Relaxed structures from a DFT study of cyclo[CH2CH2CH2CH2CH2] adsorbed on Si-terminated TiSi(210) (axes b < c < a)

They can include metastable forms and reference structures, such as a clean host or a free molecule. Learned potentials proposed many of the starting structures, and made any amorphous part.

A slab (C5H10Si32Ti32), relaxed in rev-vdW-DF2 with the first 36 atoms held:
79
Lattice="10.9641 0 0 -4.5495 8.8918 0 0 0 27.5" pbc="T T F"
Si -0.157 1.901 6
Si 4.657 3.206 6
Si -2.432 6.347 6
Si 2.382 7.652 6
Ti 2.087 3.151 6.142
Ti 6.984 4.295 6.142
Ti -0.188 7.597 6.142
Ti 4.709 8.741 6.142
Ti 1.447 0.019 6.636
Ti 6.344 1.162 6.636
Ti -0.828 4.465 6.636
Ti 4.069 5.608 6.636
Si 3.774 1.107 6.778
Si 8.588 2.413 6.778
Si 1.499 5.553 6.778
Si 6.313 6.859 6.778
Si 8.401 0.67 8.426
Si 2.251 1.975 8.426
Si 6.126 5.116 8.426
Si -0.024 6.421 8.426
Ti -0.319 1.92 8.568
Ti 4.578 3.064 8.568
Ti -2.594 6.366 8.568
Ti 2.303 7.51 8.568
Ti 7.73 3.234 9.062
Ti 1.663 4.377 9.062
Ti 5.455 7.68 9.062
Ti -0.612 8.823 9.062
Si 6.182 1.181 9.204
Si -0.907 4.322 9.204
Si 3.907 5.627 9.204
Si -3.182 8.768 9.204
Si -0.155 0.744 10.852
Si 3.72 3.885 10.852
Si -2.43 5.19 10.852
Si 1.445 8.331 10.852
Ti 8.228 0.7 11.036
Ti 2.174 1.819 11.039
Ti 5.954 5.143 11.041
Ti -0.101 6.265 11.039
Ti 5.318 1.998 11.51
Ti -0.749 3.142 11.505
Ti 3.042 6.444 11.507
Ti -3.026 7.586 11.509
Si 7.618 3.138 11.637
Si 1.521 4.342 11.625
Si 5.344 7.585 11.628
Si -0.755 8.787 11.626
Ti -0.215 0.629 13.355
Ti 3.589 3.913 13.354
Ti -2.492 5.078 13.353
Ti 1.311 8.357 13.351
Si 1.307 2.723 13.526
Si 6.175 3.915 13.534
Si -0.97 7.168 13.528
Si 3.898 8.364 13.508
Ti 2.936 0.823 13.768
Ti 7.869 1.903 13.797
Ti 0.663 5.271 13.766
Ti 5.589 6.35 13.772
Si 5.227 1.83 14.182
Si -0.932 3.194 14.169
Si 2.96 6.28 14.181
Si -3.213 7.625 14.185
H 8.199 1.422 15.917
H -0.273 0.616 16.349
H 4.941 7.519 16.591
H 2.672 8.243 16.709
C 8.06 1.365 17.028
H 7.212 2.011 17.29
H -1.15 2.686 17.256
C 10.275 0.525 17.371
C 4.77 8.201 17.443
C 3.332 8.782 17.407
C 9.397 1.751 17.66
H 0.171 0.438 18.051
H 4.933 7.608 18.355
H 2.866 8.722 18.403
H 9.258 1.885 18.747

A slab (C5H10Si32Ti32), relaxed in rev-vdW-DF2 with the first 36 atoms held:
79
Lattice="10.9641 0 0 -4.5495 8.8918 0 0 0 27.5" pbc="T T F"
Si -0.157 1.901 6
Si 4.657 3.206 6
Si -2.432 6.347 6
Si 2.382 7.652 6
Ti 2.087 3.151 6.142
Ti 6.984 4.295 6.142
Ti -0.188 7.597 6.142
Ti 4.709 8.741 6.142
Ti 1.447 0.019 6.636
Ti 6.344 1.162 6.636
Ti -0.828 4.465 6.636
Ti 4.069 5.608 6.636
Si 3.774 1.107 6.778
Si 8.588 2.413 6.778
Si 1.499 5.553 6.778
Si 6.313 6.859 6.778
Si 8.401 0.67 8.426
Si 2.251 1.975 8.426
Si 6.126 5.116 8.426
Si -0.024 6.421 8.426
Ti -0.319 1.92 8.568
Ti 4.578 3.064 8.568
Ti -2.594 6.366 8.568
Ti 2.303 7.51 8.568
Ti 7.73 3.234 9.062
Ti 1.663 4.377 9.062
Ti 5.455 7.68 9.062
Ti -0.612 8.823 9.062
Si 6.182 1.181 9.204
Si -0.907 4.322 9.204
Si 3.907 5.627 9.204
Si -3.182 8.768 9.204
Si -0.155 0.744 10.852
Si 3.72 3.885 10.852
Si -2.43 5.19 10.852
Si 1.445 8.331 10.852
Ti 8.231 0.694 11.046
Ti 2.173 1.823 11.038
Ti 5.954 5.146 11.031
Ti -0.102 6.267 11.036
Ti 5.317 2.002 11.51
Ti -0.751 3.141 11.511
Ti 3.048 6.446 11.507
Ti -3.023 7.586 11.504
Si 7.621 3.139 11.625
Si 1.518 4.344 11.623
Si -0.755 8.793 11.622
Si 5.35 7.577 11.66
Ti 3.58 3.916 13.346
Ti -2.486 5.081 13.35
Ti -0.217 0.64 13.353
Ti 1.314 8.372 13.352
Si 1.304 2.726 13.53
Si 6.171 3.926 13.483
Si -0.962 7.176 13.52
Si 3.9 8.368 13.533
Ti 2.943 0.833 13.763
Ti 7.865 1.91 13.77
Ti 0.654 5.27 13.761
Ti 5.59 6.353 13.885
Si 5.237 1.85 14.192
Si -0.94 3.186 14.193
Si 2.929 6.287 14.161
Si -3.193 7.652 14.159
H 5.516 5.26 15.764
H 5.601 7.076 16.037
C 5.611 6.074 16.526
H 7.64 5.24 16.802
C 6.917 5.878 17.332
H 3.924 4.986 17.383
H 3.682 6.737 17.389
C 4.437 5.95 17.53
H 7.407 6.853 17.49
H 6.293 4.204 18.573
C 6.452 5.292 18.673
C 5.108 5.988 18.913
H 5.283 7.034 19.219
H 7.179 5.449 19.483
H 4.498 5.512 19.693

A slab (C5H10Si32Ti32), relaxed in rev-vdW-DF2 with the first 36 atoms held:
79
Lattice="10.9641 0 0 -4.5495 8.8918 0 0 0 27.5" pbc="T T F"
Si -0.157 1.901 6
Si 4.657 3.206 6
Si -2.432 6.347 6
Si 2.382 7.652 6
Ti 2.087 3.151 6.142
Ti 6.984 4.295 6.142
Ti -0.188 7.597 6.142
Ti 4.709 8.741 6.142
Ti 1.447 0.019 6.636
Ti 6.344 1.162 6.636
Ti -0.828 4.465 6.636
Ti 4.069 5.608 6.636
Si 3.774 1.107 6.778
Si 8.588 2.413 6.778
Si 1.499 5.553 6.778
Si 6.313 6.859 6.778
Si 8.401 0.67 8.426
Si 2.251 1.975 8.426
Si 6.126 5.116 8.426
Si -0.024 6.421 8.426
Ti -0.319 1.92 8.568
Ti 4.578 3.064 8.568
Ti -2.594 6.366 8.568
Ti 2.303 7.51 8.568
Ti 7.73 3.234 9.062
Ti 1.663 4.377 9.062
Ti 5.455 7.68 9.062
Ti -0.612 8.823 9.062
Si 6.182 1.181 9.204
Si -0.907 4.322 9.204
Si 3.907 5.627 9.204
Si -3.182 8.768 9.204
Si -0.155 0.744 10.852
Si 3.72 3.885 10.852
Si -2.43 5.19 10.852
Si 1.445 8.331 10.852
Ti 8.231 0.694 11.046
Ti 2.173 1.823 11.039
Ti 5.954 5.146 11.031
Ti -0.102 6.267 11.037
Ti 5.317 2.001 11.51
Ti -0.751 3.141 11.51
Ti 3.048 6.446 11.507
Ti -3.023 7.587 11.504
Si 7.622 3.138 11.624
Si 1.518 4.344 11.623
Si -0.755 8.792 11.623
Si 5.35 7.577 11.659
Ti 3.58 3.915 13.346
Ti -2.486 5.08 13.349
Ti -0.216 0.639 13.354
Ti 1.314 8.372 13.352
Si 1.304 2.725 13.53
Si 6.171 3.923 13.475
Si -0.963 7.175 13.522
Si 3.901 8.368 13.535
Ti 2.943 0.832 13.764
Ti 7.865 1.91 13.77
Ti 0.655 5.27 13.762
Ti 5.591 6.35 13.88
Si 5.237 1.85 14.192
Si -0.939 3.186 14.193
Si 2.931 6.287 14.163
Si -3.196 7.651 14.162
H 5.527 5.221 15.699
H 5.595 6.997 16.164
C 5.662 5.955 16.539
H 7.597 4.94 16.628
H 3.613 5.349 17.086
C 7.012 5.649 17.236
H -3.334 6.554 17.337
C 4.56 5.64 17.565
H 5.189 3.587 17.854
H 4.36 6.53 18.185
C 5.195 4.537 18.418
C 6.636 5.032 18.603
H 7.331 4.238 18.91
H 4.668 4.364 19.368
H 6.657 5.807 19.386

A slab (C5H10Si32Ti32), relaxed in rev-vdW-DF2 with the first 36 atoms held:
79
Lattice="10.9641 0 0 -4.5495 8.8918 0 0 0 27.5" pbc="T T F"
Si -0.157 1.901 6
Si 4.657 3.206 6
Si -2.432 6.347 6
Si 2.382 7.652 6
Ti 2.087 3.151 6.142
Ti 6.984 4.295 6.142
Ti -0.188 7.597 6.142
Ti 4.709 8.741 6.142
Ti 1.447 0.019 6.636
Ti 6.344 1.162 6.636
Ti -0.828 4.465 6.636
Ti 4.069 5.608 6.636
Si 3.774 1.107 6.778
Si 8.588 2.413 6.778
Si 1.499 5.553 6.778
Si 6.313 6.859 6.778
Si 8.401 0.67 8.426
Si 2.251 1.975 8.426
Si 6.126 5.116 8.426
Si -0.024 6.421 8.426
Ti -0.319 1.92 8.568
Ti 4.578 3.064 8.568
Ti -2.594 6.366 8.568
Ti 2.303 7.51 8.568
Ti 7.73 3.234 9.062
Ti 1.663 4.377 9.062
Ti 5.455 7.68 9.062
Ti -0.612 8.823 9.062
Si 6.182 1.181 9.204
Si -0.907 4.322 9.204
Si 3.907 5.627 9.204
Si -3.182 8.768 9.204
Si -0.155 0.744 10.852
Si 3.72 3.885 10.852
Si -2.43 5.19 10.852
Si 1.445 8.331 10.852
Ti 8.23 0.695 11.035
Ti 2.172 1.824 11.047
Ti 5.956 5.141 11.037
Ti -0.1 6.264 11.032
Ti 5.317 1.997 11.512
Ti -0.744 3.144 11.505
Ti 3.044 6.446 11.505
Ti -3.022 7.585 11.509
Si 7.619 3.136 11.624
Si 5.348 7.582 11.623
Si -0.753 8.79 11.623
Si 1.517 4.352 11.659
Ti -2.491 5.064 13.345
Ti 1.322 8.356 13.349
Ti -0.202 0.618 13.352
Ti 3.598 3.902 13.354
Si 1.311 2.716 13.535
Si 6.179 3.911 13.53
Si -0.963 7.157 13.482
Si 3.913 8.361 13.52
Ti 2.943 0.817 13.77
Ti 7.862 1.894 13.762
Ti 5.603 6.346 13.762
Ti 0.665 5.264 13.885
Si 5.239 1.826 14.194
Si -0.948 3.149 14.16
Si 2.992 6.276 14.162
Si -3.196 7.616 14.192
H -0.272 5.867 15.738
H 1.236 4.869 16.07
C 0.418 5.47 16.526
H 0.983 7.593 16.756
H -1.489 4.706 17.268
C 0.991 6.657 17.333
H -0.17 3.545 17.451
C -0.418 4.614 17.513
H 2.04 6.452 17.603
H -0.84 7.205 18.368
C 0.118 6.704 18.594
C -0.133 5.223 18.898
H 0.78 4.776 19.327
H 0.592 7.249 19.423
H -0.952 5.053 19.611

A slab (C5H10Si32Ti32), relaxed in rev-vdW-DF2 with the first 36 atoms held:
79
Lattice="10.9641 0 0 -4.5495 8.8918 0 0 0 27.5" pbc="T T F"
Si -0.157 1.901 6
Si 4.657 3.206 6
Si -2.432 6.347 6
Si 2.382 7.652 6
Ti 2.087 3.151 6.142
Ti 6.984 4.295 6.142
Ti -0.188 7.597 6.142
Ti 4.709 8.741 6.142
Ti 1.447 0.019 6.636
Ti 6.344 1.162 6.636
Ti -0.828 4.465 6.636
Ti 4.069 5.608 6.636
Si 3.774 1.107 6.778
Si 8.588 2.413 6.778
Si 1.499 5.553 6.778
Si 6.313 6.859 6.778
Si 8.401 0.67 8.426
Si 2.251 1.975 8.426
Si 6.126 5.116 8.426
Si -0.024 6.421 8.426
Ti -0.319 1.92 8.568
Ti 4.578 3.064 8.568
Ti -2.594 6.366 8.568
Ti 2.303 7.51 8.568
Ti 7.73 3.234 9.062
Ti 1.663 4.377 9.062
Ti 5.455 7.68 9.062
Ti -0.612 8.823 9.062
Si 6.182 1.181 9.204
Si -0.907 4.322 9.204
Si 3.907 5.627 9.204
Si -3.182 8.768 9.204
Si -0.155 0.744 10.852
Si 3.72 3.885 10.852
Si -2.43 5.19 10.852
Si 1.445 8.331 10.852
Ti 8.228 0.701 11.034
Ti 2.173 1.821 11.038
Ti 5.956 5.141 11.044
Ti -0.101 6.267 11.039
Ti 5.321 2 11.508
Ti -0.749 3.141 11.505
Ti 3.042 6.445 11.508
Ti -3.026 7.587 11.511
Si 7.622 3.134 11.649
Si 1.52 4.345 11.625
Si 5.346 7.584 11.625
Si -0.756 8.789 11.624
Ti -0.211 0.632 13.348
Ti 1.307 8.358 13.348
Ti 3.589 3.921 13.353
Ti -2.49 5.081 13.355
Si 1.31 2.727 13.525
Si 6.176 3.919 13.535
Si -0.971 7.17 13.53
Si 3.897 8.367 13.485
Ti 2.933 0.824 13.765
Ti 7.869 1.903 13.844
Ti 0.666 5.276 13.766
Ti 5.59 6.354 13.772
Si 5.216 1.837 14.171
Si -0.926 3.199 14.171
Si 2.961 6.29 14.187
Si -3.214 7.632 14.193
H 7.969 0.886 15.71
H 7.811 2.483 16.598
C 7.974 1.4 16.712
H 10.175 1.214 16.759
H 4.855 7.818 16.808
H 5.958 0.562 17.017
H 2.625 7.412 17.309
C 9.292 1.012 17.386
C 6.911 0.685 17.554
C 4.545 8.408 17.689
C 3.021 8.227 17.935
H 9.405 1.591 18.318
H 6.705 1.287 18.453
H 5.158 8.065 18.534
H 2.803 7.961 18.979
